Relaxed surfaces of Ti2AlSi3 (Amm2)

Miller indices refer to the conventional cell with roughly a = 3.6 Å, b = 3.6 Å, c = 13.4 Å. A slab's termination, or an adsorbate's site, needn't be the most stable one. Unless it was free, the lattice is the bulk crystal's, which may come from another functional.

A (113) slab (4 Al, 12 Si and 8 Ti atoms), relaxed in r2SCAN with the first 12 atoms held:
24
Lattice="5.0926 0 0 1.2585 7.7323 0 0 0 21.6341" pbc="T T F"
Ti 3.834 3.959 9.616
Si 2.556 6.445 9.564
Al 5.112 1.527 9.699
Si 2.566 1.566 9.721
Ti 5.102 6.851 9.795
Si 1.288 4.382 9.856
Ti 1.298 2.701 11.83
Si 5.112 5.187 11.778
Al 2.576 0.269 11.913
Si 5.122 0.308 11.935
Ti 2.566 5.593 12.009
Si 3.844 3.124 12.07
Si 3.856 0.101 7.285
Al 2.692 2.722 7.421
Si 5.242 2.856 7.474
Ti 1.237 5.318 7.531
Si 3.81 5.759 7.521
Ti 1.302 0.34 7.667
Ti 3.861 1.476 13.969
Ti 5.145 4.192 14.073
Si 4.006 6.689 14.137
Si 2.555 3.803 14.178
Al 1.444 6.807 14.194
Si 1.278 1.726 14.341

A (113) slab (4 Al, 12 Si and 8 Ti atoms), relaxed in r2SCAN with the first 12 atoms held:
24
Lattice="5.0926 0 0 1.2585 7.7323 0 0 0 21.6341" pbc="T T F"
Si 3.856 0.101 6.035
Al 2.692 2.722 6.171
Si 5.242 2.856 6.224
Ti 1.237 5.318 6.281
Si 3.81 5.759 6.271
Ti 1.302 0.34 6.417
Si 2.556 6.445 8.314
Al 5.112 1.527 8.449
Ti 3.834 3.959 8.366
Si 2.566 1.566 8.471
Ti 5.102 6.851 8.545
Si 1.288 4.382 8.606
Ti 1.354 2.723 10.614
Si 5.147 5.278 10.559
Si 0.087 0.28 10.716
Al 2.634 0.258 10.713
Si 3.871 3.136 10.792
Ti 2.615 5.566 10.764
Ti 3.913 1.487 12.72
Ti 5.192 4.188 12.812
Si 2.606 3.813 12.935
Si 4.053 6.676 12.932
Al 1.496 6.788 12.973
Si 1.334 1.732 13.111

A (113) slab (4 Al, 12 Si and 8 Ti atoms), relaxed in r2SCAN with the first 12 atoms held:
24
Lattice="5.0926 0 0 1.2585 7.7323 0 0 0 21.6341" pbc="T T F"
Si 1.278 1.726 6.043
Si 2.555 3.803 6.206
Si 4.006 6.689 6.247
Al 1.444 6.807 6.19
Ti 5.145 4.192 6.312
Ti 3.861 1.476 6.415
Si 3.844 3.124 8.314
Si 5.122 0.308 8.449
Ti 2.566 5.593 8.375
Al 2.576 0.269 8.471
Ti 1.298 2.701 8.554
Si 5.112 5.187 8.606
Si 1.253 4.31 10.557
Ti 5.066 6.829 10.615
Si 2.503 1.569 10.698
Al 5.045 1.562 10.728
Ti 3.785 3.979 10.792
Si 2.533 6.416 10.782
Ti 1.266 0.325 12.706
Ti 1.204 5.321 12.848
Si 3.774 5.757 12.867
Al 2.652 2.723 12.991
Si 5.197 2.86 12.96
Si 3.82 0.09 13.11

A (113) slab with H added as an adsorbate (8 Al, 1 H, 24 Si and 16 Ti atoms), relaxed in r2SCAN with the first 24 atoms held:
49
Lattice="-3.8341 7.7323 0 -6.3511 -7.7323 0 0 0 21.6341" pbc="T T F"
Si -5.073 -6.007 6.043
Si -3.814 1.726 6.043
Si -3.796 -3.929 6.206
Si -7.437 -1.043 6.247
Si -2.345 -1.043 6.247
Al -4.907 -0.925 6.19
Si -2.537 3.803 6.206
Al -3.648 6.807 6.19
Ti -6.299 -3.541 6.312
Ti -5.04 4.192 6.312
Ti -6.325 1.476 6.415
Ti -1.232 1.476 6.415
Si -7.6 -4.608 8.314
Si -6.341 3.124 8.314
Si -6.322 -7.424 8.449
Ti -8.878 -2.139 8.375
Ti -3.785 -2.139 8.375
Si -5.063 0.308 8.449
Al -7.61 0.269 8.471
Al -2.517 0.269 8.471
Ti -5.054 -5.031 8.554
Si -6.332 -2.545 8.606
Ti -3.795 2.701 8.554
Si -5.073 5.187 8.606
Si -5.091 -3.426 10.58
Ti -6.37 -0.906 10.627
Ti -1.282 -0.903 10.605
Si -3.831 4.313 10.561
Al -6.4 -6.187 10.687
Si -7.678 1.587 10.704
Al -5.145 1.567 10.722
Si -2.595 1.567 10.696
Ti -7.647 -3.76 10.805
Si -8.904 -1.307 10.778
Si -3.814 -1.315 10.78
Ti -6.387 3.983 10.787
Ti -8.914 0.342 12.7
Ti -3.841 0.323 12.698
Si -2.556 -1.92 12.833
Si -6.297 -4.961 12.892
Ti -5.108 -2.481 12.935
Si -7.664 -1.954 12.862
Ti -3.899 5.334 12.856
Al -2.495 2.747 12.979
Si -5.026 2.855 12.953
Si -6.362 0.099 13.134
Si -1.264 0.137 13.098
Al -7.556 2.769 13.073
H -4.049 -3.541 14.063

A (113) slab with H added as an adsorbate (8 Al, 1 H, 24 Si and 16 Ti atoms), relaxed in r2SCAN with the first 24 atoms held:
49
Lattice="-3.8341 7.7323 0 -6.3511 -7.7323 0 0 0 21.6341" pbc="T T F"
Si -6.33 0.101 6.035
Si -1.237 0.101 6.035
Si -6.202 -4.876 6.224
Al -7.493 2.722 6.171
Al -2.4 2.722 6.171
Si -4.943 2.856 6.224
Ti -5.114 -2.415 6.281
Si -7.634 -1.973 6.271
Si -2.541 -1.973 6.271
Ti -3.856 5.318 6.281
Ti -8.884 0.34 6.417
Ti -3.791 0.34 6.417
Si -8.888 -1.288 8.314
Si -3.795 -1.288 8.314
Al -6.332 -6.205 8.449
Ti -7.61 -3.774 8.366
Al -5.073 1.527 8.449
Ti -6.351 3.959 8.366
Ti -6.341 -0.881 8.545
Ti -1.249 -0.881 8.545
Si -7.619 1.566 8.471
Si -2.527 1.566 8.471
Si -5.063 -3.351 8.606
Si -3.805 4.382 8.606
Ti -5.016 -5.02 10.596
Si -6.298 -2.455 10.583
Ti -3.744 2.721 10.622
Si -5.045 5.267 10.558
Si -6.276 -7.439 10.704
Al -2.466 0.249 10.711
Al -7.559 0.276 10.664
Si -5.001 0.268 10.735
Si -7.565 -4.578 10.812
Ti -3.749 -2.173 10.787
Ti -8.835 -2.146 10.776
Si -6.322 3.114 10.763
Ti -6.282 1.474 12.696
Ti -1.19 1.498 12.71
Si -3.74 -3.991 12.823
Ti -5.014 4.188 12.818
Ti -6.231 -3.438 12.911
Si -7.481 -0.908 12.881
Si -2.506 3.786 12.91
Al -3.688 6.783 12.935
Si -2.372 -0.986 12.971
Si -5.029 -6.044 13.098
Al -4.927 -1.015 13.083
Si -3.768 1.697 13.109
H -5.234 -2.389 14.136

A (113) slab with H added as an adsorbate (8 Al, 1 H, 24 Si and 16 Ti atoms), relaxed in r2SCAN with the first 24 atoms held:
49
Lattice="-3.8341 7.7323 0 -6.3511 -7.7323 0 0 0 21.6341" pbc="T T F"
Si -6.33 0.101 6.035
Si -1.237 0.101 6.035
Si -6.202 -4.876 6.224
Al -7.493 2.722 6.171
Al -2.4 2.722 6.171
Si -4.943 2.856 6.224
Ti -5.114 -2.415 6.281
Si -7.634 -1.973 6.271
Si -2.541 -1.973 6.271
Ti -3.856 5.318 6.281
Ti -8.884 0.34 6.417
Ti -3.791 0.34 6.417
Si -8.888 -1.288 8.314
Si -3.795 -1.288 8.314
Al -6.332 -6.205 8.449
Ti -7.61 -3.774 8.366
Al -5.073 1.527 8.449
Ti -6.351 3.959 8.366
Ti -6.341 -0.881 8.545
Ti -1.249 -0.881 8.545
Si -7.619 1.566 8.471
Si -2.527 1.566 8.471
Si -5.063 -3.351 8.606
Si -3.805 4.382 8.606
Si -5.038 5.239 10.521
Ti -4.995 -4.999 10.621
Si -6.297 -2.454 10.553
Ti -3.732 2.718 10.598
Si -6.271 -7.443 10.746
Al -7.547 0.256 10.742
Si -4.998 0.299 10.718
Si -7.566 -4.586 10.792
Ti -8.841 -2.157 10.768
Ti -3.728 -2.163 10.765
Al -2.468 0.259 10.764
Si -6.314 3.132 10.784
Ti -6.261 1.506 12.734
Ti -1.175 1.514 12.742
Ti -6.236 -3.523 12.816
Ti -4.976 4.183 12.763
Si -3.719 -3.858 12.932
Si -2.473 3.842 12.908
Si -2.287 -1.194 12.97
Si -7.412 -1.06 12.988
Al -4.889 -0.963 12.969
Al -3.581 6.823 13.026
Si -5.004 -5.952 13.123
Si -3.749 1.763 13.092
H -3.383 -1.041 14.12
